Relaxed point defects in PrLuO3 (Pnma)

Each is one defect in a periodic cell, named by the atoms that it adds and removes. Nearby atoms may have rearranged, and its site needn't be the most stable one. Unless it was free, the lattice is the bulk crystal's, which may come from another functional.

Lu in place of one O atom (Lu17O47Pr16, charge +4, atomic moments summing to 0.5 μB), relaxed in r2SCAN:
80
Lattice="0 0 11.5189 -6.0066 -8.343 5.7594 6.0066 -8.343 5.7594" pbc="T T T"
Pr -0.348 -2.247 2.995
O 1.092 -3.826 3.971
O -1.894 -3.664 4.769
O -0.371 -6.259 5.168
Lu -0.036 -8.339 5.806
Pr -2.741 -6.257 5.809
Pr 3.388 -6.26 5.84
Lu -0.034 -4.177 5.804
O 0.392 -2.107 6.464
O 1.852 -7.786 6.877
O -4.27 -7.733 6.915
O 1.852 -4.733 6.874
O 4.779 -7.757 7.417
O -1.264 -7.67 7.712
O -1.269 -4.851 7.709
O -2.62 -10.506 7.801
O 3.34 -10.473 7.923
Pr 0.857 -6.258 8.352
Lu -3.207 -8.663 8.478
Lu 3.107 -8.413 8.608
Lu 2.964 -12.479 8.747
Pr -0.25 -10.417 8.685
Pr -0.248 -2.084 8.676
Lu -1.751 -6.262 9.328
O 2.921 -6.256 9.315
O 1.189 -8.828 9.721
O 1.182 -3.68 9.715
O 1.2 -11.852 9.806
O -4.835 -9.063 9.757
O -1.8 -11.733 10.333
O 4.251 -8.964 10.335
O -2.05 -8.324 10.394
O -2.06 -4.2 10.404
O -0.173 -6.256 10.692
O -0.331 -14.599 10.756
Pr 2.625 -10.31 11.339
Lu -0.039 -12.455 11.485
Pr -3.315 -10.285 11.465
Lu 0.008 -8.294 11.535
Lu 6.002 -8.335 11.478
Lu 0.006 -4.216 11.532
Lu -0.037 -0.058 11.488
Pr 3.358 -6.26 11.652
Pr -2.704 -6.251 12.143
O 0.284 -10.376 12.242
O 0.289 -2.135 12.243
O 1.836 -7.811 12.606
O 1.84 -4.702 12.595
O 1.736 -13.119 12.674
O -4.25 -7.849 12.735
O -1.229 -13.097 13.174
O 4.799 -7.782 13.226
O -1.176 -7.779 13.345
O -1.177 -4.734 13.345
O 3.384 -10.355 13.572
O -2.668 -10.385 13.689
Pr 0.207 -14.598 14.203
Lu 2.801 -12.201 14.243
Lu -2.902 -12.446 14.367
Lu 3.017 -8.332 14.406
Pr 0.384 -6.253 14.447
Pr -0.346 -10.272 14.513
Lu -3.037 -8.372 14.505
O -3.332 -6.255 15.028
O 2.767 -6.256 15.1
O 1.169 -11.799 15.52
O 1.103 -8.708 15.504
O -4.807 -8.994 15.562
O -1.76 -11.897 16.096
O 4.209 -9.116 16.096
O -1.892 -8.849 16.288
O -0.25 -14.601 16.513
Pr -3.384 -10.546 17.09
Lu -0.01 -12.522 17.243
Pr 2.681 -10.559 17.219
O 0.387 -10.409 17.991
O 1.751 -13.013 18.498
O -1.213 -13.092 18.983
Pr 0.257 -14.604 20.021
Lu -2.99 -12.525 20.161

Lu in place of one O atom (Lu17O47Pr16, charge -2, atomic moments summing to 0.5 μB), loosely relaxed in r2SCAN:
80
Lattice="0 0 11.5189 -6.0066 -8.343 5.7594 6.0066 -8.343 5.7594" pbc="T T T"
Lu 2.966 -4.178 2.907
Pr -0.361 -2.224 3.006
O 1.159 -3.668 4.056
O -1.781 -3.608 4.604
O -0.416 -6.262 4.99
Lu -0.045 -0.1 5.833
Lu 0.014 -8.234 5.862
Pr -2.748 -6.253 5.869
Pr 3.398 -6.259 5.87
Lu 0.014 -4.288 5.87
O -4.054 -8.122 6.517
O 0.322 -2.158 6.545
O 1.993 -7.892 6.804
O 1.99 -4.633 6.794
O -1.395 -7.993 7.479
O 4.941 -7.845 7.478
O -1.394 -4.567 7.485
O -2.779 -10.482 7.921
O 3.36 -10.465 7.879
Lu -3.289 -8.425 8.516
Lu 3.134 -8.416 8.612
Lu 2.941 -12.504 8.684
Pr -0.431 -10.234 8.774
Pr -0.437 -2.229 8.767
Lu -1.35 -6.282 8.917
Pr 1.117 -6.266 8.93
O 3.537 -6.253 9.274
O 1.124 -11.802 9.669
O -4.906 -8.98 9.804
O 1.311 -8.844 9.811
O 1.265 -3.659 9.784
O -1.86 -8.818 10.301
O -1.868 -3.663 10.308
O -1.827 -11.863 10.36
O 4.247 -8.995 10.384
O -0.324 -14.594 10.739
O -0.52 -6.248 10.975
Lu -0.007 -12.462 11.433
Pr 2.635 -10.47 11.407
Pr -3.364 -10.42 11.41
Lu -0.005 -0.042 11.446
Lu -0.017 -8.308 11.514
Lu -0.026 -4.186 11.508
Pr 3.325 -6.256 11.658
Pr -2.76 -6.257 11.836
O 0.264 -10.379 12.218
O 0.272 -2.12 12.219
O 1.941 -12.742 12.292
O -4.236 -7.86 12.671
O 1.744 -7.747 12.719
O 1.746 -4.753 12.707
O -1.095 -12.97 13.223
O -1.204 -7.812 13.323
O 4.751 -7.826 13.297
O -1.205 -4.679 13.326
O -2.662 -10.385 13.642
O 3.221 -10.388 13.687
Lu 2.736 -12.443 14.288
Pr 0.309 -6.241 14.279
Lu -2.905 -12.432 14.372
Lu -3.052 -8.345 14.445
Lu 2.955 -8.34 14.434
Pr -0.366 -10.319 14.516
Pr -0.072 -14.554 14.554
O -3.466 -6.251 15.098
O 2.665 -6.261 15.184
O -4.893 -9.014 15.417
O 1.054 -11.959 15.528
O 1.172 -8.899 15.59
O 4.174 -8.97 16.135
O -1.769 -8.919 16.114
O -1.78 -11.883 16.151
O -0.237 -14.607 16.844
Pr -3.369 -10.382 17.171
Pr 2.64 -10.427 17.178
Lu -0.056 -12.417 17.366
O 0.321 -10.367 18.067
O 1.77 -12.996 18.426
O -1.269 -13.087 19.045
Pr 0.269 -14.62 19.97

Lu in place of one O atom (Lu17O47Pr16, charge -4, atomic moments summing to 0.6 μB), loosely relaxed in r2SCAN:
80
Lattice="0 0 11.5189 -6.0066 -8.343 5.7594 6.0066 -8.343 5.7594" pbc="T T T"
Lu 2.97 -4.176 2.917
Pr -0.346 -2.257 3.027
O 1.156 -3.726 4.066
O -1.755 -3.59 4.595
O -0.419 -6.263 4.999
Lu -0.028 -0.114 5.83
Lu 0 -8.233 5.881
Pr 3.424 -6.266 5.902
Pr -2.747 -6.233 5.857
Lu 0.016 -4.295 5.898
O -3.914 -8.222 6.301
O 0.309 -2.175 6.574
O 1.955 -7.887 6.816
O 1.984 -4.632 6.802
O 4.798 -7.749 7.353
O -1.41 -8.002 7.504
O -1.381 -4.571 7.527
O -2.824 -10.484 7.925
O 3.377 -10.455 7.877
Lu -3.399 -8.353 8.449
Lu 3.139 -8.393 8.606
Lu 2.929 -12.48 8.699
Pr -0.489 -10.197 8.779
Pr -0.48 -2.254 8.787
Pr 1.087 -6.267 8.939
Lu -1.41 -6.3 8.957
O 3.49 -6.256 9.347
O 1.092 -11.774 9.62
O 1.316 -8.829 9.819
O 1.276 -3.674 9.797
O -4.852 -9.106 9.882
O -1.803 -11.837 10.342
O 4.29 -9.005 10.348
O -1.871 -8.798 10.325
O -1.88 -3.673 10.328
O -0.3 -14.584 10.693
O -0.541 -6.241 11.008
Lu 0.023 -12.47 11.432
Pr -3.352 -10.414 11.414
Pr 2.642 -10.428 11.415
Lu -0.027 -8.299 11.51
Lu -0.036 -4.187 11.513
Pr 3.33 -6.261 11.678
Pr -2.777 -6.262 11.862
O 2.05 -12.614 12.125
O 0.254 -10.375 12.217
O 0.271 -2.108 12.226
O -4.216 -7.895 12.674
O 1.738 -7.756 12.731
O 1.737 -4.754 12.722
O -1.147 -13.026 13.144
O -1.196 -7.826 13.348
O 4.738 -7.848 13.29
O -1.189 -4.664 13.356
O -2.655 -10.395 13.661
O 3.197 -10.384 13.695
Lu 2.669 -12.507 14.24
Pr 0.321 -6.243 14.292
Lu -2.874 -12.47 14.375
Lu 2.963 -8.341 14.449
Pr -0.358 -10.292 14.526
Lu -3.068 -8.365 14.472
Pr -0.003 -14.586 14.603
O -3.481 -6.245 15.058
O 2.687 -6.263 15.174
O -4.944 -9.013 15.364
O 1.087 -11.871 15.565
O 1.178 -8.863 15.604
O -1.754 -11.87 16.14
O 4.195 -8.98 16.134
O -1.726 -8.949 16.086
O -0.208 -14.618 16.969
Pr -3.357 -10.42 17.171
Pr 2.637 -10.43 17.172
Lu -5.968 -8.356 17.233
Lu -0.043 -12.424 17.35
O 0.309 -10.363 18.08
O 1.795 -12.957 18.416
O -1.278 -13.069 19.041
Pr 0.262 -14.627 19.937
